Relaxed structures from a DFT study of one S atom on free-standing graphene with a divacancy

They can include metastable forms, forms that only their symmetry keeps from distorting, and reference structures, such as a clean host or a free molecule. Many lattices were held, and may come from another functional. Learned potentials proposed many of the starting structures, and made any amorphous part.

A sheet (70 C and 1 S atoms), relaxed in r2SCAN+rVV10:
71
Lattice="14.7365 0 0 -7.3683 12.7622 0 0 0 14" pbc="T T F"
C -3.022 10.252 6.132
C 4.289 0.324 6.226
C 6.748 0.349 6.238
C -1.83 6.719 6.24
C 10.439 6.743 6.237
C -1.817 8.132 6.177
C 0.635 8.141 6.236
C -4.281 8.159 6.19
C -3.04 8.836 6.151
C -0.587 8.847 6.186
C 9.232 8.885 6.226
C -5.475 10.306 6.225
C -0.583 10.269 6.177
C -4.221 10.944 6.161
C -1.805 10.975 6.151
C 0.634 10.987 6.241
C -4.295 12.349 6.225
C -1.839 12.389 6.191
C 4.263 1.733 6.293
C 6.733 1.77 6.279
C 5.497 2.469 6.292
C 7.957 2.488 6.334
C 5.506 3.888 6.325
C 7.96 3.912 6.333
C 4.271 4.58 6.346
C 6.736 4.619 6.323
C 9.191 4.626 6.333
C -3.073 6.03 6.267
C -0.604 6.008 6.3
C 1.848 6.001 6.315
C 4.3 6.025 6.341
C 6.754 6.049 6.325
C 9.201 6.046 6.278
C 0.625 6.716 6.277
C 3.079 6.73 6.32
C 5.537 6.773 6.346
C 7.978 6.766 6.291
C 3.095 8.16 6.315
C 7.998 8.203 6.293
C 1.864 8.862 6.277
C 1.863 10.281 6.3
C 0.609 12.408 6.268
C 1.788 0.121 6.367
C 9.192 0.366 6.374
C 9.183 1.782 6.411
C 3.003 2.376 6.38
C 3.037 3.833 6.376
C 10.416 3.918 6.411
C -0.619 4.59 6.414
C 1.828 4.573 6.367
C 11.647 4.618 6.374
C 5.567 8.215 6.376
C 4.322 8.892 6.367
C 6.811 8.973 6.38
C 3.084 11.002 6.415
C 8.157 11.152 6.367
C 1.748 1.586 6.484
C 10.408 2.499 6.524
C -1.866 3.913 6.477
C 0.6 3.861 6.451
C 4.324 10.312 6.452
C 6.868 10.455 6.484
C 3.046 12.421 6.478
C 0.568 2.432 6.647
C 5.546 11.053 6.647
C 11.612 1.803 6.746
C 11.601 0.374 6.753
C 12.845 2.528 6.753
C -0.667 1.886 6.994
C 5.401 12.397 6.994
S 14.043 0.4 7.868

A sheet (70 C and 1 S atoms), relaxed in r2SCAN+rVV10:
71
Lattice="14.7365 0 0 -7.3683 12.7622 0 0 0 14" pbc="T T F"
S -0.001 0 7
C 9.238 0.339 7.001
C 11.747 0.309 7.001
C 4.258 0.378 7
C 6.749 0.355 7
C 1.79 0.48 7
C 11.734 1.733 7
C -0.482 1.792 7
C 1.886 1.848 7
C 4.31 1.793 7
C 6.775 1.771 7
C 9.249 1.754 7
C 10.495 2.448 7
C 12.973 2.434 6.999
C 3.108 2.529 7
C 5.549 2.485 7
C 8.014 2.466 7
C 0.655 2.558 7
C -1.803 3.878 6.999
C 3.092 3.934 7.001
C 5.546 3.898 7
C 8.008 3.884 7
C 10.474 3.875 6.999
C 0.634 3.958 7
C -0.605 4.63 6.999
C 1.859 4.646 7
C 4.317 4.618 7.001
C 6.777 4.595 7
C 9.239 4.588 6.999
C 11.693 4.591 6.999
C -3.069 6.024 6.998
C -0.624 6.049 6.999
C 1.839 6.049 7
C 4.299 6.026 7.001
C 6.765 6.01 7
C 9.222 6.009 6.999
C 3.067 6.737 7.001
C 5.527 6.714 7.001
C 7.99 6.714 6.999
C 10.435 6.739 6.998
C -1.856 6.754 6.999
C 0.601 6.753 7
C 3.049 8.145 7.001
C 5.507 8.117 7.001
C 7.97 8.132 6.999
C -4.328 8.171 6.998
C -1.874 8.175 6.999
C 0.588 8.168 7
C 4.274 8.829 7.001
C 6.732 8.805 7
C -3.108 8.888 6.999
C -0.643 8.879 6.999
C 1.82 8.865 7.001
C 9.169 8.885 6.999
C 4.257 10.234 7.002
C 6.71 10.204 7.001
C -5.608 10.329 6.999
C -3.129 10.314 6.999
C -0.648 10.297 7
C 1.817 10.277 7.001
C 5.48 10.914 7.001
C -4.369 11.03 6.999
C -1.884 11.009 6.999
C 0.591 10.992 7
C 3.055 10.97 7.001
C 7.847 10.971 7
C 5.575 12.283 7.001
C -1.873 12.423 7
C 0.616 12.407 7
C 3.108 12.384 7.001
C -4.381 12.454 7

A sheet (70 C atoms), relaxed in r2SCAN+rVV10:
70
Lattice="14.7365 0 0 -7.3683 12.7622 0 0 0 14" pbc="T T F"
C 1.768 0.017 0.018
C 4.293 0.302 0.019
C 6.748 0.349 0.018
C 9.193 0.386 0.018
C 11.637 0.452 0.019
C -0.872 1.541 0.018
C 1.689 1.474 0.019
C 4.235 1.711 0.019
C 6.703 1.773 0.018
C 9.139 1.802 0.018
C 11.538 1.846 0.019
C 0.43 2.201 0.018
C 2.953 2.321 0.019
C 5.464 2.465 0.019
C 7.917 2.503 0.018
C 10.345 2.535 0.019
C 12.795 2.457 0.019
C 0.532 3.719 0.019
C 2.999 3.786 0.019
C -1.888 3.87 0.019
C 5.475 3.889 0.019
C 7.927 3.931 0.018
C 10.377 3.946 0.018
C -0.638 4.524 0.019
C 1.777 4.491 0.019
C 4.238 4.57 0.019
C 6.706 4.636 0.018
C 11.63 4.606 0.018
C 9.158 4.654 0.018
C -3.075 6.02 0.018
C -0.6 5.966 0.019
C 1.837 5.956 0.019
C 4.29 6.03 0.018
C 6.737 6.075 0.018
C 9.184 6.07 0.018
C -1.819 6.692 0.018
C 0.628 6.688 0.018
C 3.075 6.732 0.018
C 10.44 6.743 0.018
C 5.529 6.806 0.018
C 7.965 6.797 0.018
C -1.793 8.109 0.018
C 0.66 8.127 0.018
C -4.264 8.156 0.019
C 3.128 8.193 0.018
C 8.003 8.239 0.018
C 5.588 8.272 0.017
C -3.011 8.817 0.019
C -0.561 8.832 0.018
C 1.89 8.874 0.018
C 9.253 8.893 0.019
C 4.367 8.977 0.017
C 6.834 9.044 0.018
C -2.98 10.228 0.019
C -5.43 10.305 0.02
C -0.551 10.259 0.018
C 1.901 10.298 0.018
C 4.413 10.441 0.018
C 6.936 10.562 0.019
C -4.172 10.916 0.019
C -1.773 10.961 0.019
C 0.663 10.99 0.018
C 3.131 11.052 0.018
C 8.237 11.221 0.02
C 5.676 11.289 0.019
C -4.272 12.311 0.019
C -1.828 12.376 0.019
C 0.617 12.414 0.018
C 3.073 12.461 0.019
C 5.597 12.746 0.02
